Relaxed structures: P-3m1 Li2CeP2(0001) on F-43m InP(111)A

4 cells of Li2CeP2(0001) on 4 of InP(111)A, with [2-1-10] along [10-1]; the film is strained by +0.5% and +0.5% in the plane and −0.2% along its normal. The learned potential PET-MAD placed the film on the substrate, for up to three pairs of terminations. DFT then relaxed up to 6 Å on each side of the interface, with the rest of the substrate held and the rest of the film rigid, and the same atoms of each slab alone.

The interface (16 Ce, 28 In, 32 Li and 60 P atoms), relaxed in r2SCAN+rVV10:
136
Lattice="8.3241 0 0 4.162 7.2089 0 0 0 64" pbc="T T F"
In 2.091 1.188 7.644
P 10.403 6.006 8.722
P 4.054 2.339 8.938
P 8.445 2.329 8.93
P 6.247 6.134 8.942
In 6.249 3.601 9.455
In 10.407 3.769 9.866
In 8.472 7.128 9.87
In 12.339 7.119 9.866
P 6.243 3.603 12.149
P 2.084 3.61 12.395
P 4.159 7.205 12.394
P 8.328 7.207 12.396
In 2.081 1.202 13.163
In 6.243 1.202 13.163
In 4.162 4.806 13.163
In 8.324 4.806 13.163
P 2.081 1.202 15.712
P 6.243 1.202 15.712
P 4.162 4.806 15.712
P 8.324 4.806 15.712
In 4.162 2.403 16.561
In 8.324 2.403 16.561
In 6.243 6.007 16.561
In 10.405 6.007 16.561
P 4.162 2.403 19.11
P 8.324 2.403 19.11
P 6.243 6.007 19.11
P 10.405 6.007 19.11
In 0 0 19.96
In 4.162 0 19.96
In 2.081 3.604 19.96
In 6.243 3.604 19.96
P 0 0 22.509
P 4.162 0 22.509
P 2.081 3.604 22.509
P 6.243 3.604 22.509
In 2.081 1.202 23.358
In 6.243 1.202 23.358
In 4.162 4.806 23.358
In 8.324 4.806 23.358
P 2.07 1.194 25.901
P 6.253 1.196 25.901
P 4.164 4.815 25.901
P 8.332 4.809 25.918
In 4.16 2.4 26.688
In 8.322 2.404 26.782
In 6.243 6.003 26.782
In 10.412 6.01 26.794
P 8.316 2.139 29.313
P 4.152 2.394 29.262
P 6.013 6.127 29.315
P 10.671 6.158 29.326
In 6.355 3.665 29.804
In 10.272 3.687 29.793
In 8.332 7.048 29.794
Li 8.319 2.233 31.74
Li 6.1 6.078 31.741
Li 10.534 6.075 31.747
Li 4.151 2.39 31.754
P 6.238 3.594 32.629
P 10.393 3.596 32.632
P 8.316 7.192 32.632
P 12.478 7.197 32.878
Ce 8.314 4.793 34.193
Ce 2.071 1.188 34.254
Ce 6.234 1.188 34.253
Ce 4.152 4.794 34.253
P 4.153 2.39 35.768
P 8.314 2.409 35.752
P 6.25 5.984 35.752
P 10.379 5.984 35.752
Li 6.232 3.59 36.737
Li 10.394 3.59 36.737
Li 8.313 7.195 36.737
Li 12.475 7.195 36.737
Li 4.151 2.389 38.337
Li 8.313 2.389 38.337
Li 6.232 5.993 38.337
Li 10.394 5.993 38.337
P 6.232 3.59 39.316
P 10.394 3.59 39.316
P 8.313 7.195 39.316
P 12.475 7.195 39.316
Ce 2.07 1.187 40.845
Ce 6.232 1.187 40.845
Ce 4.151 4.792 40.845
Ce 8.313 4.792 40.845
P 4.151 2.389 42.374
P 8.313 2.389 42.374
P 6.232 5.993 42.374
P 10.394 5.993 42.374
Li 6.232 3.59 43.353
Li 10.394 3.59 43.353
Li 8.313 7.195 43.353
Li 12.475 7.195 43.353
Li 4.151 2.389 44.953
Li 8.313 2.389 44.953
Li 6.232 5.993 44.953
Li 10.394 5.993 44.953
P 6.232 3.59 45.933
P 10.394 3.59 45.933
P 8.313 7.195 45.933
P 12.475 7.195 45.933
Ce 2.07 1.187 47.461
Ce 6.232 1.187 47.461
Ce 4.151 4.792 47.461
Ce 8.313 4.792 47.461
P 4.151 2.389 48.99
P 8.313 2.389 48.99
P 6.232 5.993 48.99
P 10.394 5.993 48.99
Li 6.232 3.59 49.97
Li 10.394 3.59 49.97
Li 8.313 7.195 49.97
Li 12.475 7.195 49.97
Li 4.151 2.389 51.57
Li 8.313 2.389 51.57
Li 6.232 5.993 51.57
Li 10.394 5.993 51.57
P 2.073 3.588 52.523
P 6.235 3.588 52.523
P 4.154 7.193 52.523
P 8.316 7.193 52.523
Ce 2.077 1.182 54.039
Ce 6.239 1.182 54.039
Ce 4.158 4.786 54.039
Ce 8.32 4.786 54.039
P 4.156 2.382 55.576
P 8.318 2.382 55.576
P 6.237 5.987 55.576
P 10.399 5.987 55.576
Li 2.075 3.582 56.422
Li 6.237 3.582 56.422
Li 4.156 7.187 56.422
Li 8.318 7.187 56.422

The strained slab of P-3m1 Li2CeP2(0001) alone (16 Ce, 32 Li and 32 P atoms), relaxed in r2SCAN+rVV10:
80
Lattice="8.3241 0 0 4.162 7.2089 0 0 0 38.4" pbc="T T F"
Li 4.149 2.388 6.932
Li 8.311 2.388 6.932
Li 6.23 5.992 6.932
Li 10.392 5.992 6.932
P 6.23 3.587 7.777
P 10.392 3.587 7.777
P 8.311 7.191 7.777
P 12.473 7.191 7.777
Ce 2.068 1.181 9.313
Ce 6.23 1.181 9.313
Ce 4.149 4.786 9.313
Ce 8.311 4.786 9.313
P 4.147 2.381 10.83
P 8.309 2.381 10.83
P 6.228 5.985 10.83
P 10.39 5.985 10.83
Li 6.226 3.581 11.782
Li 10.389 3.581 11.782
Li 8.308 7.186 11.782
Li 12.47 7.186 11.782
Li 4.145 2.38 13.383
Li 8.308 2.38 13.383
Li 6.227 5.984 13.383
Li 10.389 5.984 13.383
P 6.227 3.581 14.362
P 10.389 3.581 14.362
P 8.308 7.186 14.362
P 12.47 7.186 14.362
Ce 2.065 1.178 15.891
Ce 6.227 1.178 15.891
Ce 4.146 4.783 15.891
Ce 8.308 4.783 15.891
P 4.146 2.38 17.419
P 8.308 2.38 17.419
P 6.227 5.984 17.419
P 10.389 5.984 17.419
Li 6.226 3.581 18.399
Li 10.389 3.581 18.399
Li 8.308 7.186 18.399
Li 12.47 7.186 18.399
Li 4.145 2.38 19.999
Li 8.308 2.38 19.999
Li 6.227 5.984 19.999
Li 10.389 5.984 19.999
P 6.227 3.581 20.979
P 10.389 3.581 20.979
P 8.308 7.186 20.979
P 12.47 7.186 20.979
Ce 2.065 1.178 22.507
Ce 6.227 1.178 22.507
Ce 4.146 4.783 22.507
Ce 8.308 4.783 22.507
P 4.146 2.38 24.036
P 8.308 2.38 24.036
P 6.227 5.984 24.036
P 10.389 5.984 24.036
Li 6.226 3.581 25.015
Li 10.389 3.581 25.015
Li 8.308 7.186 25.015
Li 12.47 7.186 25.015
Li 4.145 2.38 26.615
Li 8.308 2.38 26.615
Li 6.227 5.984 26.615
Li 10.389 5.984 26.615
P 2.068 3.579 27.568
P 6.23 3.579 27.568
P 4.149 7.184 27.568
P 8.311 7.184 27.568
Ce 2.071 1.173 29.085
Ce 6.234 1.173 29.085
Ce 4.152 4.777 29.085
Ce 8.315 4.777 29.085
P 4.151 2.373 30.622
P 8.312 2.373 30.622
P 6.231 5.978 30.622
P 10.393 5.978 30.622
Li 2.07 3.573 31.468
Li 6.232 3.573 31.468
Li 4.151 7.178 31.468
Li 8.313 7.178 31.468

The interface (16 Ce, 28 In, 32 Li and 60 P atoms), relaxed in r2SCAN+rVV10:
136
Lattice="8.3241 0 0 4.162 7.2089 0 0 0 61.44" pbc="T T F"
P 4.209 2.432 6.681
P 8.28 2.431 6.678
P 6.242 5.951 6.677
In 0.385 0.223 7.779
In 3.786 0.215 7.771
In 2.081 3.165 7.777
In 6.245 3.604 7.753
P 6.245 3.603 10.315
P 10.407 3.626 10.288
P 8.344 7.197 10.287
P 12.468 7.197 10.288
In 6.243 1.217 11.139
In 4.178 4.798 11.138
In 8.311 4.798 11.138
In 2.082 1.201 11.154
P 2.081 1.202 13.694
P 6.243 1.202 13.694
P 4.162 4.806 13.694
P 8.324 4.806 13.694
In 4.162 2.403 14.544
In 8.324 2.403 14.544
In 6.243 6.007 14.544
In 10.405 6.007 14.544
P 4.162 2.403 17.092
P 8.324 2.403 17.092
P 6.243 6.007 17.092
P 10.405 6.007 17.092
In 0 0 17.942
In 4.162 0 17.942
In 2.081 3.604 17.942
In 6.243 3.604 17.942
P 0 0 20.491
P 4.162 0 20.491
P 2.081 3.604 20.491
P 6.243 3.604 20.491
In 2.081 1.202 21.34
In 6.243 1.202 21.34
In 4.162 4.806 21.34
In 8.324 4.806 21.34
P 2.081 1.202 23.889
P 6.243 1.202 23.889
P 4.162 4.806 23.889
P 8.324 4.806 23.889
In 4.159 2.406 24.747
In 6.268 5.997 24.688
In 10.383 6.002 24.702
In 8.321 2.412 24.757
P 6.397 5.971 27.221
P 10.301 6.042 27.25
P 4.117 2.518 27.338
P 8.326 2.396 27.358
In 4.208 7.106 27.814
In 4.167 0.15 28.253
In 6.229 3.596 28.27
In 10.358 3.695 28.293
Li 6.768 5.789 30.043
P 4.51 6.107 30.089
Li 8.268 2.44 30.181
Li 4.101 2.527 30.228
Li 10.377 6.145 30.246
P 4.162 0.138 30.879
P 6.257 3.575 30.911
P 10.281 3.668 30.879
P 8.006 0.394 31.401
Ce 4.078 4.98 32.602
Ce 1.999 1.307 32.667
Ce 8.269 4.898 32.693
Ce 6.061 1.39 32.825
P 8.24 2.542 34.209
P 3.99 2.587 34.214
P 6.165 6.114 34.151
P 10.291 6.12 34.195
Li 4.048 0.137 35.191
Li 8.21 0.137 35.191
Li 6.129 3.741 35.191
Li 10.291 3.741 35.191
Li 4.048 2.54 36.791
Li 8.21 2.54 36.791
Li 6.129 6.144 36.791
Li 10.291 6.144 36.791
P 4.048 0.137 37.771
P 8.21 0.137 37.771
P 6.129 3.741 37.771
P 10.291 3.741 37.771
Ce 1.967 1.338 39.299
Ce 6.129 1.338 39.299
Ce 4.048 4.942 39.299
Ce 8.21 4.942 39.299
P 4.048 2.539 40.828
P 8.21 2.539 40.828
P 6.129 6.144 40.828
P 10.291 6.144 40.828
Li 4.048 0.137 41.808
Li 8.21 0.137 41.808
Li 6.129 3.741 41.808
Li 10.291 3.741 41.808
Li 4.048 2.54 43.408
Li 8.21 2.54 43.408
Li 6.129 6.144 43.408
Li 10.291 6.144 43.408
P 4.048 0.137 44.387
P 8.21 0.137 44.387
P 6.129 3.741 44.387
P 10.291 3.741 44.387
Ce 1.967 1.338 45.916
Ce 6.129 1.338 45.916
Ce 4.048 4.942 45.916
Ce 8.21 4.942 45.916
P 4.048 2.539 47.444
P 8.21 2.539 47.444
P 6.129 6.144 47.444
P 10.291 6.144 47.444
Li 4.048 0.137 48.424
Li 8.21 0.137 48.424
Li 6.129 3.741 48.424
Li 10.291 3.741 48.424
Li 4.048 2.54 50.024
Li 8.21 2.54 50.024
Li 6.129 6.144 50.024
Li 10.291 6.144 50.024
P 4.051 0.135 50.977
P 8.213 0.135 50.977
P 6.132 3.739 50.977
P 10.294 3.739 50.977
Ce 1.974 1.333 52.493
Ce 6.136 1.333 52.493
Ce 4.055 4.937 52.493
Ce 8.217 4.937 52.493
P 4.053 2.533 54.031
P 8.215 2.533 54.031
P 6.134 6.137 54.031
P 10.296 6.137 54.031
Li 4.053 0.129 54.877
Li 8.215 0.129 54.877
Li 6.134 3.733 54.877
Li 10.296 3.733 54.877
